Relaxed structures from a DFT study of these cases:
- tetrakis(dimethylamido)hafnium adsorbed on a full inhibitor layer of methoxytrimethylsilane (bound by SiMe3(OMe) → SiC4H11O* + ½ H2; 2.7 per nm²) on bare W(110)
- the reaction Hf(NMe2)4 → C8H23HfN4* + H* (by C-H scission; Hf(NMe2)4 = tetrakis(dimethylamido)hafnium) at a full inhibitor layer of methoxytrimethylsilane (bound by SiMe3(OMe) → SiC4H11O* + ½ H2; 2.7 per nm²) on bare W(110)
- the reaction [C4H11OSi]* + Hf(NMe2)4 → NMe2* + [C4H11OSi]Hf(NMe2)3* (Hf(NMe2)4 = tetrakis(dimethylamido)hafnium) at a full inhibitor layer of methoxytrimethylsilane (bound by SiMe3(OMe) → SiC4H11O* + ½ H2; 2.7 per nm²) on bare W(110)
- the reaction Hf(NMe2)4 → Hf(NMe2)3* + NMe2* (Hf(NMe2)4 = tetrakis(dimethylamido)hafnium) at a full inhibitor layer of methoxytrimethylsilane (bound by SiMe3(OMe) → SiC4H11O* + ½ H2; 2.7 per nm²) on bare W(110)
- tetrakis(dimethylamido)hafnium adsorbed on a full inhibitor layer of methoxytrimethylsilane (bound by SiMe3(OMe) → SiC4H11O* + ½ H2; 2.7 per nm²), less one molecule per cell, on bare W(110)
- the reaction Hf(NMe2)4 → C8H23HfN4* + H* (by C-H scission; Hf(NMe2)4 = tetrakis(dimethylamido)hafnium) at a full inhibitor layer of methoxytrimethylsilane (bound by SiMe3(OMe) → SiC4H11O* + ½ H2; 2.7 per nm²), less one molecule per cell, on bare W(110)

They can include metastable forms and reference structures, such as a clean host or a free molecule. Learned potentials proposed many of the starting structures, and made any amorphous part.

A slab (C24H68HfN4O4Si4W84, net moment 0.8 μB), relaxed in r2SCAN+rVV10 with the first 42 atoms held:
189
Lattice="12.9382 0 0 -5.9863 11.47 0 0 0 32.5" pbc="T T F"
W 3.862 0.273 6
W 11.586 0.819 6
W 6.373 1.365 6
W 1.159 1.912 6
W 8.883 2.458 6
W 3.669 3.004 6
W -1.545 3.55 6
W 6.179 4.096 6
W 0.965 4.643 6
W 8.69 5.189 6
W 3.476 5.735 6
W -1.738 6.281 6
W 5.986 6.827 6
W 0.772 7.374 6
W 8.497 7.92 6
W 3.283 8.466 6
W -1.931 9.012 6
W 5.793 9.558 6
W 0.579 10.104 6
W -4.635 10.651 6
W 3.09 11.197 6
W 0 0 8.235
W 7.724 0.546 8.235
W 2.51 1.092 8.235
W 10.235 1.639 8.235
W 5.021 2.185 8.235
W -0.193 2.731 8.235
W 7.531 3.277 8.235
W 2.317 3.823 8.235
W 10.042 4.37 8.235
W 4.828 4.916 8.235
W -0.386 5.462 8.235
W 7.338 6.008 8.235
W 2.124 6.554 8.235
W -3.09 7.101 8.235
W 4.635 7.647 8.235
W -0.579 8.193 8.235
W 7.145 8.739 8.235
W 1.931 9.285 8.235
W -3.283 9.832 8.235
W 4.441 10.378 8.235
W -0.772 10.924 8.235
W 3.872 0.283 10.467
W 11.582 0.811 10.452
W 6.378 1.372 10.473
W 1.154 1.914 10.475
W 8.879 2.456 10.482
W 3.674 3.014 10.482
W -1.554 3.54 10.464
W 6.169 4.111 10.487
W 0.969 4.642 10.462
W 8.673 5.175 10.496
W 3.468 5.731 10.48
W -1.733 6.283 10.465
W 5.988 6.829 10.492
W 0.773 7.377 10.458
W 8.493 7.907 10.469
W 3.299 8.473 10.472
W -1.917 9.019 10.472
W 5.799 9.564 10.495
W 0.581 10.099 10.469
W -4.641 10.643 10.46
W 3.1 11.197 10.474
W 7.665 0.499 12.646
W 2.49 1.126 12.58
W 10.245 1.611 12.629
W -0.231 2.701 12.607
W -0.36 5.47 12.579
W 2.136 6.565 12.619
W -3.058 7.122 12.583
W 4.648 7.636 12.648
W 1.931 9.285 12.596
W -3.238 9.792 12.6
W 0.007 0.007 12.681
W 4.955 2.208 12.713
W 7.587 3.288 12.725
W 2.247 3.825 12.701
W 10.12 4.414 12.693
W 4.866 4.879 12.68
W -0.547 8.16 12.706
W 7.122 8.755 12.66
W 4.403 10.346 12.713
W -0.805 10.968 12.685
W 7.386 6.047 12.776
H 3.845 6.289 13.731
C 8.567 1.843 14.107
H 7.845 1.015 14.511
C -2.098 10.554 14.532
H -2.943 9.788 14.608
C 7.189 10.289 14.587
C 4.894 3.313 14.671
H -2.024 4.482 14.697
H 6.91 9.185 14.692
H 5.117 4.429 14.769
H 3.495 0.018 14.93
Si 8.216 4.331 14.934
H 9.147 2.009 15.02
O 2.225 3.983 15.038
O 7.684 5.997 14.995
H 5.807 2.911 15.125
O -0.523 8.351 15.062
O 4.493 10.301 15.08
H -4.77 10.387 15.068
H 0.316 4.695 15.235
H 2.497 9.908 15.287
H 11.514 1.792 15.412
C 10.065 4.382 15.421
H 0.583 6.684 15.433
H -3.6 7.188 15.36
H 0.482 2.956 15.488
H -1.169 6.476 15.63
H 5.062 6.799 15.61
H 2.79 7.658 15.609
H 2.068 1.068 15.743
C 0.946 3.927 15.677
Si 3.479 3.162 15.843
C 8.352 6.953 15.791
C -0.327 7.15 15.804
H 7.768 7.87 15.81
Si -1.113 9.731 15.842
Si 5.924 10.835 15.812
C 3.302 10.367 15.864
H 0.734 11.377 15.883
H 10.29 3.47 15.978
H 10.188 5.225 16.104
H 3.031 11.405 16.068
C 11.685 1.152 16.279
C 2.714 1.569 16.468
H 2.479 6.171 16.518
C 7.523 3.773 16.625
C 2.738 7.231 16.622
C 0.211 10.777 16.627
H 7.446 2.686 16.713
C 5.103 7.108 16.65
H 3.47 0.866 16.821
H -0.371 1.507 16.817
H 1.051 4.095 16.756
H 6.539 4.205 16.807
H 8.468 6.569 16.813
H 3.443 9.824 16.801
H -0.238 7.36 16.874
H 10.836 1.234 16.97
H -2.854 8.337 17.012
H 6.054 7.162 17.159
H 1.926 7.741 17.153
H 0.937 10.166 17.173
H 2.101 1.837 17.336
H 4.441 4.956 17.307
N 3.986 7.406 17.346
C -2.185 9.156 17.278
H 8.195 4.121 17.418
H 7.078 9.299 17.419
H -0.257 11.45 17.353
C 3.887 4.028 17.455
C 6.248 10.007 17.476
H -2.808 9.995 17.604
H 5.388 9.452 17.851
H 4.522 3.35 18.036
H 3.008 4.245 18.067
H -1.593 8.841 18.143
H 6.51 10.767 18.218
H 2.473 11.272 18.798
H 0.897 6.523 18.861
H 4.102 10.658 19.111
H 1.159 4.802 19.175
H 7.11 6.686 19.414
Hf 3.634 7.669 19.4
H 5.609 5.755 19.456
C 3.086 10.699 19.511
C 1.213 5.807 19.626
H 0.523 9.959 19.612
N 2.553 9.368 19.734
C 6.208 6.49 20.013
N 2.54 6.11 20.115
N 5.451 7.705 20.255
H 7.114 9 20.347
C 1.214 9.434 20.288
H 0.466 5.836 20.434
H 3.122 11.276 20.447
H 0.818 8.433 20.47
H 3.025 4.119 20.646
H 6.524 6.008 20.95
C 6.223 8.723 20.928
C 2.979 5.128 21.085
H 5.622 9.622 21.074
H 1.203 9.975 21.245
H 3.972 5.376 21.465
H 2.295 5.08 21.944
H 6.564 8.382 21.916

A slab (C24H68HfN4O4Si4W84), relaxed in r2SCAN+rVV10 with the first 42 atoms held:
189
Lattice="12.9382 0 0 -5.9863 11.47 0 0 0 32.5" pbc="T T F"
W 3.862 0.273 6
W 11.586 0.819 6
W 6.373 1.365 6
W 1.159 1.912 6
W 8.883 2.458 6
W 3.669 3.004 6
W -1.545 3.55 6
W 6.179 4.096 6
W 0.965 4.643 6
W 8.69 5.189 6
W 3.476 5.735 6
W -1.738 6.281 6
W 5.986 6.827 6
W 0.772 7.374 6
W 8.497 7.92 6
W 3.283 8.466 6
W -1.931 9.012 6
W 5.793 9.558 6
W 0.579 10.104 6
W -4.635 10.651 6
W 3.09 11.197 6
W 0 0 8.235
W 7.724 0.546 8.235
W 2.51 1.092 8.235
W 10.235 1.639 8.235
W 5.021 2.185 8.235
W -0.193 2.731 8.235
W 7.531 3.277 8.235
W 2.317 3.823 8.235
W 10.042 4.37 8.235
W 4.828 4.916 8.235
W -0.386 5.462 8.235
W 7.338 6.008 8.235
W 2.124 6.554 8.235
W -3.09 7.101 8.235
W 4.635 7.647 8.235
W -0.579 8.193 8.235
W 7.145 8.739 8.235
W 1.931 9.285 8.235
W -3.283 9.832 8.235
W 4.441 10.378 8.235
W -0.772 10.924 8.235
W 3.866 0.276 10.463
W 11.582 0.814 10.461
W 6.381 1.368 10.466
W 1.148 1.915 10.478
W 8.881 2.458 10.476
W 3.668 3.013 10.459
W -1.549 3.541 10.476
W 6.167 4.12 10.473
W 0.96 4.646 10.46
W 8.676 5.177 10.502
W 3.466 5.722 10.485
W -1.738 6.284 10.471
W 5.995 6.835 10.486
W 0.773 7.371 10.465
W 8.498 7.911 10.476
W 3.292 8.471 10.464
W -1.917 9.017 10.485
W 5.799 9.57 10.489
W 0.577 10.096 10.467
W -4.64 10.638 10.466
W 3.095 11.2 10.47
W 7.661 0.501 12.635
W 2.449 1.072 12.562
W 10.246 1.616 12.629
W 4.967 2.203 12.62
W -0.19 2.705 12.631
W -0.324 5.43 12.604
W 2.14 6.554 12.642
W -3.058 7.117 12.592
W 4.641 7.655 12.619
W 1.914 9.284 12.59
W -3.241 9.803 12.635
W 7.556 3.285 12.719
W 2.328 3.809 12.718
W 10.12 4.414 12.69
W 4.847 4.93 12.679
W -0.551 8.153 12.711
W 7.122 8.75 12.67
W 4.386 10.346 12.7
W -0.815 10.961 12.712
W 6.935 11.46 12.702
W 7.362 6.035 12.784
H 3.839 6.333 13.703
C 8.56 1.842 14.091
C 3.91 3.53 14.416
H 7.807 1.063 14.516
H 4.708 2.668 14.537
C 7.072 10.272 14.641
C -2.005 10.585 14.616
H 6.908 9.138 14.681
H -3.026 10.082 14.667
H 4.537 4.406 14.794
H -2.056 4.526 14.774
H 2.001 0.874 14.917
Si 8.206 4.276 14.907
H 3.81 0.116 15.022
H 9.207 1.984 14.963
O 7.652 5.933 15.014
O 4.342 10.238 15.029
O -0.576 8.251 15.087
H -4.899 10.422 15.132
H 2.362 9.745 15.243
H 0.269 6.413 15.25
H -3.696 7.187 15.43
C 10.031 4.355 15.475
H 2.375 6.45 15.534
H 5.429 6.752 15.601
H 3.519 7.788 15.558
H 11.603 1.688 15.686
H 0.806 1.852 15.662
H 0.399 4.259 15.709
C 1.83 1.512 15.791
C 8.27 6.889 15.848
C -0.376 7.064 15.843
C 3.13 10.314 15.774
Si 3.002 2.94 15.947
H 7.64 7.777 15.9
Si -1.159 9.609 15.903
Si 5.752 10.68 15.853
H 2.799 11.348 15.856
H 10.278 3.427 15.995
H -1.329 6.56 16.022
H 0.669 11.252 16.107
H 10.101 5.169 16.2
C 2.989 7.081 16.195
H 6.343 3.464 16.311
C 11.516 0.951 16.488
C 7.411 3.578 16.476
C 5.115 6.171 16.468
H 1.898 0.868 16.676
H 7.814 2.593 16.723
H 4.983 1.748 16.802
C 0.689 4.238 16.765
H 0.106 7.296 16.801
H 3.278 9.892 16.773
C 0.192 10.542 16.784
H 10.522 1.043 16.94
O 2.128 4.114 16.863
N 3.912 6.239 16.936
H 8.402 6.48 16.858
H 2.323 7.604 16.879
H -3.252 8.615 16.877
H 5.834 5.52 16.951
C 4.255 2.431 17.249
H 5.652 8.555 17.172
H 0.957 9.876 17.191
H 12.245 1.174 17.271
H 0.204 3.405 17.274
H 7.566 4.231 17.344
H 0.405 5.169 17.253
C -2.334 9.057 17.262
C 5.865 9.604 17.393
H -0.237 11.095 17.624
H 4.845 3.247 17.681
H 6.886 9.651 17.788
H -2.618 9.953 17.826
H -1.889 8.358 17.976
H 3.759 1.902 18.067
H 5.195 9.932 18.193
H 1.435 2.077 18.393
Hf 3.04 5.08 18.697
H 3.532 8.082 18.952
H 1.908 8.782 18.972
H 6.77 5.902 19.246
H 5.417 7.034 19.191
N 1.986 6.699 19.327
H -0.021 7.353 19.373
C 2.557 8.026 19.442
C 1.445 2.305 19.457
N 4.871 5.035 19.603
N 2.078 3.573 19.707
C 5.796 6.147 19.7
H 0.404 2.288 19.817
H 6.357 3.541 19.802
H 0.231 5.654 19.823
C 0.654 6.658 19.897
H 1.97 1.481 19.968
H 4.717 3.034 20.235
C 5.418 3.869 20.273
H 2.689 8.324 20.492
H 5.989 6.417 20.749
H 0.654 6.951 20.958
C 2.103 3.85 21.137
H 5.64 4.083 21.33
H 2.603 4.803 21.348
H 1.088 3.912 21.555
H 2.644 3.07 21.692

A slab (C16H44O4Si4W84), relaxed in r2SCAN+rVV10 with the first 42 atoms held:
152
Lattice="12.9382 0 0 -5.9863 11.47 0 0 0 25" pbc="T T F"
W 3.862 0.273 6
W 11.586 0.819 6
W 6.373 1.365 6
W 1.159 1.912 6
W 8.883 2.458 6
W 3.669 3.004 6
W -1.545 3.55 6
W 6.179 4.096 6
W 0.965 4.643 6
W 8.69 5.189 6
W 3.476 5.735 6
W -1.738 6.281 6
W 5.986 6.827 6
W 0.772 7.374 6
W 8.497 7.92 6
W 3.283 8.466 6
W -1.931 9.012 6
W 5.793 9.558 6
W 0.579 10.104 6
W -4.635 10.651 6
W 3.09 11.197 6
W 0 0 8.235
W 7.724 0.546 8.235
W 2.51 1.092 8.235
W 10.235 1.639 8.235
W 5.021 2.185 8.235
W -0.193 2.731 8.235
W 7.531 3.277 8.235
W 2.317 3.823 8.235
W 10.042 4.37 8.235
W 4.828 4.916 8.235
W -0.386 5.462 8.235
W 7.338 6.008 8.235
W 2.124 6.554 8.235
W -3.09 7.101 8.235
W 4.635 7.647 8.235
W -0.579 8.193 8.235
W 7.145 8.739 8.235
W 1.931 9.285 8.235
W -3.283 9.832 8.235
W 4.441 10.378 8.235
W -0.772 10.924 8.235
W -1.53 3.528 10.445
W 3.87 0.284 10.469
W 11.585 0.812 10.454
W 6.368 1.374 10.463
W 1.164 1.912 10.481
W 8.887 2.47 10.493
W 3.671 3.016 10.489
W 6.178 4.126 10.474
W 0.968 4.644 10.473
W 8.677 5.192 10.477
W 3.454 5.734 10.472
W -1.733 6.277 10.49
W 5.976 6.832 10.485
W 0.763 7.371 10.467
W 8.489 7.901 10.474
W 3.289 8.474 10.463
W -1.921 9.01 10.474
W 5.801 9.566 10.492
W 0.58 10.096 10.457
W -4.637 10.652 10.47
W 3.101 11.204 10.467
W 7.662 0.495 12.623
W 2.537 1.084 12.645
W 10.262 1.619 12.647
W -0.225 2.724 12.605
W -0.391 5.48 12.623
W 2.14 6.566 12.614
W -3.062 7.109 12.636
W 4.622 7.617 12.612
W 1.921 9.284 12.584
W -3.27 9.777 12.575
W -0.803 10.982 12.645
W 0.004 0 12.702
W 5.01 2.227 12.653
W 7.589 3.267 12.657
W 2.286 3.814 12.717
W 10.073 4.416 12.716
W 4.85 4.898 12.689
W 7.361 6.026 12.75
W -0.567 8.201 12.727
W 7.117 8.767 12.678
W 4.396 10.348 12.695
C 8.575 1.868 14.042
C -2.331 10.868 14.383
H 7.97 0.951 14.462
C 5.102 3.685 14.624
H -3.106 10.036 14.562
H 5.085 2.546 14.713
H 7.121 9.19 14.731
C 7.089 10.328 14.659
H 3.16 0.327 14.787
O 7.6 5.798 14.891
H 9.009 2.226 14.971
O 2.291 3.812 14.977
Si 9.236 5.128 15.013
O 4.309 10.339 14.968
H 6.073 3.953 15.062
O -0.556 8.758 15.119
H 2.284 10.062 15.08
H -4.907 10.634 15.129
H 0.248 3.877 15.194
H -2.611 7.419 15.281
H 0.502 7.045 15.494
H 6.02 6.871 15.588
H 11.595 1.702 15.664
C 1.116 3.475 15.728
H 3.717 6.545 15.692
C 3.171 9.879 15.698
Si -1.246 10.182 15.745
H 6.77 0.165 15.769
H 1.03 2.389 15.789
Si 3.744 4.081 15.814
Si 5.723 10.696 15.836
C -2.767 6.518 15.885
C 7.025 6.601 15.911
H 3.267 8.809 15.896
C 0.21 7.949 16.029
H -1.773 6.108 16.085
H 7.612 7.512 16.057
H 1.108 8.483 16.346
H 8.104 3.327 16.424
C 11.578 0.968 16.474
C 8.978 3.976 16.517
C 3.643 5.812 16.5
C 0.043 11.298 16.49
H 3.07 10.436 16.635
H 9.855 3.344 16.68
H 1.164 3.913 16.729
H 6.99 6.036 16.848
H -3.219 6.808 16.84
H -3.25 9.161 16.843
H 5.535 0.709 16.904
H 3.511 1.869 16.926
H -0.393 7.688 16.902
H 10.637 1.083 17.021
H 2.674 5.945 16.992
H 5.505 8.529 17.069
H -0.55 1.189 17.174
H 4.42 6.008 17.242
C -2.383 9.738 17.169
C 3.739 2.885 17.26
C 5.741 9.562 17.332
H 0.545 10.79 17.319
H 8.853 4.59 17.415
H -2.75 10.674 17.606
H 4.73 2.868 17.722
H 6.74 9.569 17.777
H 3.021 3.152 18.037
H -1.888 9.184 17.97
H 5.038 9.879 18.107

A slab (C24H68HfN4O4Si4W84), relaxed in r2SCAN+rVV10 with the first 42 atoms held:
189
Lattice="12.9382 0 0 -5.9863 11.47 0 0 0 32.5" pbc="T T F"
W 3.862 0.273 6
W 11.586 0.819 6
W 6.373 1.365 6
W 1.159 1.912 6
W 8.883 2.458 6
W 3.669 3.004 6
W -1.545 3.55 6
W 6.179 4.096 6
W 0.965 4.643 6
W 8.69 5.189 6
W 3.476 5.735 6
W -1.738 6.281 6
W 5.986 6.827 6
W 0.772 7.374 6
W 8.497 7.92 6
W 3.283 8.466 6
W -1.931 9.012 6
W 5.793 9.558 6
W 0.579 10.104 6
W -4.635 10.651 6
W 3.09 11.197 6
W 0 0 8.235
W 7.724 0.546 8.235
W 2.51 1.092 8.235
W 10.235 1.639 8.235
W 5.021 2.185 8.235
W -0.193 2.731 8.235
W 7.531 3.277 8.235
W 2.317 3.823 8.235
W 10.042 4.37 8.235
W 4.828 4.916 8.235
W -0.386 5.462 8.235
W 7.338 6.008 8.235
W 2.124 6.554 8.235
W -3.09 7.101 8.235
W 4.635 7.647 8.235
W -0.579 8.193 8.235
W 7.145 8.739 8.235
W 1.931 9.285 8.235
W -3.283 9.832 8.235
W 4.441 10.378 8.235
W -0.772 10.924 8.235
W 3.869 0.272 10.464
W 11.583 0.824 10.453
W 6.374 1.362 10.468
W 1.148 1.921 10.482
W 8.878 2.47 10.489
W 3.67 3.016 10.473
W -1.564 3.539 10.472
W 6.177 4.12 10.478
W 0.963 4.629 10.467
W 8.683 5.194 10.502
W 3.463 5.716 10.487
W -1.723 6.279 10.457
W 5.988 6.83 10.488
W 0.772 7.374 10.451
W 8.481 7.921 10.472
W 3.294 8.473 10.458
W -1.923 9.014 10.495
W 5.797 9.572 10.491
W 0.578 10.102 10.465
W -4.639 10.637 10.456
W 3.1 11.207 10.473
W 2.49 1.045 12.53
W 7.654 0.498 12.639
W 4.964 2.19 12.627
W 7.537 3.286 12.65
W -0.368 5.476 12.553
W 2.155 6.543 12.617
W -3.042 7.103 12.635
W 4.629 7.613 12.612
W 1.929 9.275 12.573
W 10.267 1.623 12.658
W -0.187 2.669 12.7
W 10.088 4.411 12.709
W 4.846 4.915 12.706
W -0.53 8.163 12.705
W 7.127 8.768 12.655
W -3.223 9.789 12.658
W 4.393 10.35 12.688
W -0.811 10.957 12.725
W 6.944 11.456 12.689
W 2.271 3.851 12.785
W 7.323 5.997 12.784
C 8.572 1.921 14.038
C 4.167 3.616 14.445
H 7.993 0.98 14.451
H 4.431 2.475 14.52
N 0.956 3.112 14.506
H 2.036 1.274 14.736
H 3.053 3.612 14.66
H 7.047 9.254 14.729
C 7.087 10.387 14.682
C -1.975 10.487 14.668
H -2.731 9.65 14.768
H 10.375 3.692 14.869
Si 9.394 6.172 14.877
H 8.815 2.368 15.001
H -0.046 4.92 14.97
O 7.634 6.046 14.987
O 4.304 10.207 15.036
H 2.627 9.035 15.109
H -4.882 10.629 15.139
H -2.438 11.377 15.108
H 1.194 6.971 15.247
O -0.321 8.348 15.216
C 1.458 2.007 15.321
H 11.395 1.79 15.549
C 0.477 4.1 15.472
C 10.004 4.489 15.547
H 5.867 6.883 15.528
H 4.122 8.201 15.512
H 1.556 10.767 15.488
C 3.576 9.141 15.636
H 0.649 1.446 15.792
H 7.165 4.26 15.848
Si 5.688 10.782 15.824
H 3.722 6.31 15.899
C 6.888 6.823 15.904
Si -0.739 9.842 15.875
H 1.311 4.542 16.043
C 0.529 7.483 15.952
H 7.29 7.832 15.984
H 2.118 2.391 16.109
Si 4.735 4.121 16.107
H 4.63 1.403 16.223
H -0.218 3.633 16.184
H 9.232 4.037 16.177
H -2.072 4.724 16.176
H 6.66 2.651 16.309
C 0.807 10.822 16.274
H 6.552 0.409 16.394
C 11.271 1.059 16.351
C -3.193 7.194 16.432
H -3.577 8.211 16.362
C 6.492 3.714 16.505
H -0.068 6.733 16.485
H 10.214 1.061 16.638
H -2.112 7.258 16.551
H 1.132 8.044 16.675
H 3.396 9.347 16.696
C 3.92 5.669 16.765
H 6.916 6.358 16.897
H 11.851 1.368 17.226
C 4.294 1.629 17.235
H 2.918 5.457 17.171
H 1.235 10.474 17.222
O 3.943 3.031 17.321
H 9.332 6.72 17.332
H 5.78 8.768 17.37
H 3.421 1.023 17.462
H 6.741 3.927 17.549
H 4.503 6.231 17.497
C 5.85 9.853 17.467
C -1.454 9.632 17.625
H -2.538 9.527 17.661
H 5.097 1.405 17.94
H 6.839 10.075 17.885
H -1.028 8.759 18.131
H 1.03 1.957 18.16
H 5.105 10.179 18.2
H -1.168 10.504 18.221
H -0.588 5.163 18.35
H 1.077 6.939 18.52
H 1.63 0.358 18.604
C 1.325 1.332 19.014
H -0.259 3.583 19.071
Hf 2.966 3.741 19.09
C -0.075 4.652 19.177
N 1.346 4.942 19.174
H 2.65 6.61 19.246
C 1.583 6.372 19.309
H 0.426 1.17 19.625
H 5.535 2.769 19.666
N 2.398 1.953 19.772
H 6.465 4.218 20.06
H -0.544 4.985 20.113
H 1.217 6.745 20.276
H 3.275 0.156 20.442
C 5.6 3.613 20.362
N 4.372 4.393 20.359
C 2.885 1.105 20.837
H 5.221 6.222 20.995
C 4.439 5.506 21.283
H 3.487 6.036 21.32
H 3.683 1.606 21.387
H 5.808 3.198 21.358
H 2.085 0.86 21.549
H 4.668 5.157 22.298

A slab (C16H44O4Si4W84), relaxed in r2SCAN+rVV10 with the first 42 atoms held:
152
Lattice="12.9382 0 0 -5.9863 11.47 0 0 0 25" pbc="T T F"
W 3.862 0.273 6
W 11.586 0.819 6
W 6.373 1.365 6
W 1.159 1.912 6
W 8.883 2.458 6
W 3.669 3.004 6
W -1.545 3.55 6
W 6.179 4.096 6
W 0.965 4.643 6
W 8.69 5.189 6
W 3.476 5.735 6
W -1.738 6.281 6
W 5.986 6.827 6
W 0.772 7.374 6
W 8.497 7.92 6
W 3.283 8.466 6
W -1.931 9.012 6
W 5.793 9.558 6
W 0.579 10.104 6
W -4.635 10.651 6
W 3.09 11.197 6
W 0 0 8.235
W 7.724 0.546 8.235
W 2.51 1.092 8.235
W 10.235 1.639 8.235
W 5.021 2.185 8.235
W -0.193 2.731 8.235
W 7.531 3.277 8.235
W 2.317 3.823 8.235
W 10.042 4.37 8.235
W 4.828 4.916 8.235
W -0.386 5.462 8.235
W 7.338 6.008 8.235
W 2.124 6.554 8.235
W -3.09 7.101 8.235
W 4.635 7.647 8.235
W -0.579 8.193 8.235
W 7.145 8.739 8.235
W 1.931 9.285 8.235
W -3.283 9.832 8.235
W 4.441 10.378 8.235
W -0.772 10.924 8.235
W 0.96 4.643 10.45
W 3.868 0.275 10.466
W 11.583 0.815 10.45
W 6.375 1.362 10.46
W 1.149 1.913 10.478
W 8.881 2.471 10.493
W 3.674 3.014 10.462
W -1.552 3.54 10.48
W 6.177 4.116 10.479
W 8.69 5.191 10.501
W 3.468 5.729 10.478
W -1.723 6.283 10.465
W 5.987 6.825 10.484
W 0.773 7.374 10.464
W 8.48 7.916 10.467
W 3.293 8.476 10.467
W -1.923 9.009 10.488
W 5.796 9.571 10.489
W 0.577 10.094 10.467
W -4.636 10.642 10.465
W 3.098 11.205 10.474
W 7.654 0.496 12.632
W 2.463 1.066 12.591
W 10.261 1.625 12.649
W 4.966 2.202 12.63
W -0.177 2.711 12.64
W -0.347 5.453 12.586
W 2.164 6.561 12.621
W -3.047 7.098 12.635
W 4.63 7.627 12.613
W 7.129 8.754 12.648
W 1.934 9.284 12.589
W -3.239 9.791 12.636
W 0 0.001 12.681
W 7.529 3.276 12.653
W 2.33 3.816 12.653
W 10.092 4.407 12.733
W 4.83 4.912 12.711
W -0.547 8.163 12.737
W 4.402 10.358 12.711
W -0.821 10.967 12.686
W 7.32 5.991 12.774
C 8.581 1.901 14.037
C 4.015 3.612 14.381
H 8.054 0.942 14.453
H 4.408 2.518 14.532
H 2.866 3.419 14.522
C 7.209 10.289 14.593
C -2.101 10.583 14.566
H 7.006 9.176 14.7
H -2.823 9.719 14.706
H 10.365 3.61 14.785
Si 9.326 6.088 14.86
H 8.751 2.391 14.996
O 7.579 5.887 14.959
O 4.439 10.391 15.04
H -2.589 11.466 15.008
O -0.492 8.411 15.112
H -4.753 10.448 15.065
H 2.701 9.322 15.21
H 11.612 1.852 15.326
C 10.037 4.426 15.466
H 1.334 7.53 15.543
H 1.375 10.903 15.49
H -0.077 6.464 15.641
H 5.746 6.525 15.573
H 3.55 6.396 15.693
H 4.14 8.462 15.768
C 3.641 9.433 15.75
Si -0.899 9.909 15.812
Si 5.903 10.888 15.765
C 6.783 6.62 15.887
C 0.29 7.47 15.86
H 7.056 7.674 15.881
H 6.707 4.039 15.987
H -1.994 4.66 16.029
H 9.299 3.977 16.14
C 11.859 1.227 16.185
Si 4.229 4.075 16.201
H -3.756 8.108 16.329
C 0.618 10.884 16.268
C -3.297 7.122 16.4
H 6.304 0.447 16.463
H 4.034 1.272 16.548
H -0.091 1.538 16.539
H -2.225 7.258 16.517
C 3.533 5.759 16.58
H 6.084 2.574 16.724
C 5.977 3.663 16.703
H 3.448 9.782 16.767
H 2.49 5.612 16.873
H 6.921 6.216 16.893
H 0.208 7.67 16.933
H 11.136 1.42 16.984
O 3.214 3.111 17.102
H 1.045 10.486 17.194
H 9.263 6.621 17.299
H 2.498 1.22 17.428
C 3.455 1.746 17.35
H 4.05 6.26 17.402
H 5.959 8.923 17.361
H -2.811 9.593 17.444
C 6.068 10.007 17.418
C -1.732 9.725 17.491
H 6.22 4.037 17.701
H 7.074 10.212 17.8
H -1.529 10.648 18.042
H -1.326 8.908 18.092
H 5.361 10.38 18.163
H 4.004 1.612 18.29
